Relaxed surfaces of Zn3Mg4O7 (C2/m)

Miller indices refer to the conventional cell with roughly a = 9.5 Å, b = 4.2 Å, c = 6.7 Å, beta = 98.1°. A slab's termination, or an adsorbate's site, needn't be the most stable one. Unless it was free, the lattice is the bulk crystal's, which may come from another functional.

A (010) slab (20 Mg, 35 O and 15 Zn atoms), relaxed in r2SCAN:
70
Lattice="6.6867 0 0 1.3101 9.3907 0 0 0 22.7741" pbc="T T F"
O 2.009 0.682 7.149
O 3.33 3.367 7.123
O 0.655 4.695 7.122
O 4.667 6.023 7.123
O 5.988 8.709 7.149
Zn 0 0 7.176
Zn 4.026 1.331 7.171
O 6.019 2.017 7.154
Mg 1.344 2.684 7.195
Mg 5.334 4.012 7.202
Mg 2.663 5.378 7.202
Mg 6.653 6.707 7.195
O 1.978 7.374 7.154
Zn 3.971 8.06 7.171
O 0 0 9.287
Mg 2.012 0.671 9.281
O 4.021 1.31 9.286
Mg 6.005 1.991 9.282
O 1.321 2.645 9.273
Zn 3.325 3.347 9.253
O 5.344 3.991 9.273
Zn 0.655 4.695 9.252
O 2.653 5.4 9.273
Zn 4.672 6.043 9.253
O 6.676 6.746 9.273
Mg 1.992 7.4 9.282
O 3.975 8.081 9.286
Mg 5.985 8.719 9.281
Zn 0 0 11.387
O 1.997 0.706 11.387
Zn 4.016 1.347 11.387
O 6.023 2.053 11.387
Mg 1.338 2.703 11.387
O 3.319 3.389 11.387
Mg 5.331 4.024 11.387
O 0.655 4.695 11.387
Mg 2.666 5.367 11.387
O 4.678 6.002 11.387
Mg 6.658 6.688 11.387
O 1.974 7.338 11.387
Zn 3.981 8.043 11.387
O 6 8.684 11.387
O 0 0 13.488
Mg 2.012 0.671 13.494
O 4.021 1.31 13.488
Mg 6.005 1.991 13.492
O 1.321 2.645 13.501
Zn 3.325 3.347 13.521
O 5.344 3.991 13.501
Zn 0.655 4.695 13.522
O 2.653 5.4 13.501
Zn 4.672 6.043 13.521
O 6.676 6.746 13.501
Mg 1.992 7.4 13.492
O 3.975 8.081 13.488
Mg 5.985 8.719 13.494
Zn 0 0 15.598
O 2.009 0.682 15.625
Zn 4.026 1.331 15.604
O 6.019 2.017 15.62
Mg 1.344 2.684 15.579
Mg 5.334 4.012 15.572
Mg 2.663 5.378 15.572
Mg 6.653 6.707 15.579
O 1.978 7.374 15.62
Zn 3.971 8.06 15.604
O 5.988 8.709 15.625
O 3.33 3.367 15.651
O 0.655 4.695 15.652
O 4.667 6.023 15.651

A (10-1) slab (16 Mg, 28 O and 12 Zn atoms), relaxed in r2SCAN:
56
Lattice="4.2271 0 0 0 10.821 0 0 0 25.5306" pbc="T T F"
O 2.114 2.197 7.114
Zn 0 2.149 7.185
O 0 0.209 7.611
Mg 2.114 0.269 7.659
O 2.114 9.072 8.007
Mg 0 9.057 8.085
O 0 7.073 8.449
Zn 2.114 7.06 8.459
Mg 0 5.086 8.845
O 2.114 5.055 8.836
O 0 3.012 9.05
Mg 2.114 2.975 9.033
Zn 0 0.777 9.675
O 2.114 0.841 9.658
O 0 9.516 10.122
Zn 2.114 9.529 10.102
Mg 0 7.48 10.538
O 2.114 7.457 10.555
O 0 5.413 10.883
Mg 2.114 5.385 10.9
Zn 0 3.309 11.268
O 2.114 3.313 11.259
O 0 1.229 11.733
Mg 2.114 1.259 11.69
Mg 0 9.989 12.171
O 2.114 10.033 12.161
O 0 7.947 12.574
Zn 2.114 7.913 12.582
Zn 0 5.803 12.949
O 2.114 5.77 12.957
O 0 3.683 13.37
Mg 2.114 3.728 13.36
Mg 0 1.637 13.84
O 2.114 1.667 13.797
O 0 10.404 14.271
Zn 2.114 10.407 14.263
Mg 0 8.331 14.63
O 2.114 8.304 14.647
Mg 2.114 6.236 14.992
O 0 6.26 14.976
Zn 0 4.187 15.428
O 2.114 4.2 15.409
O 0 2.054 15.872
Zn 2.114 2.119 15.856
Mg 0 10.741 16.498
O 2.114 10.705 16.481
Mg 2.114 8.631 16.685
O 0 8.661 16.694
O 2.114 6.644 17.082
Zn 0 6.657 17.072
Mg 2.114 4.659 17.446
O 0 4.644 17.523
Mg 0 2.626 17.872
O 2.114 2.686 17.92
Zn 2.114 0.746 18.346
O 0 0.698 18.417
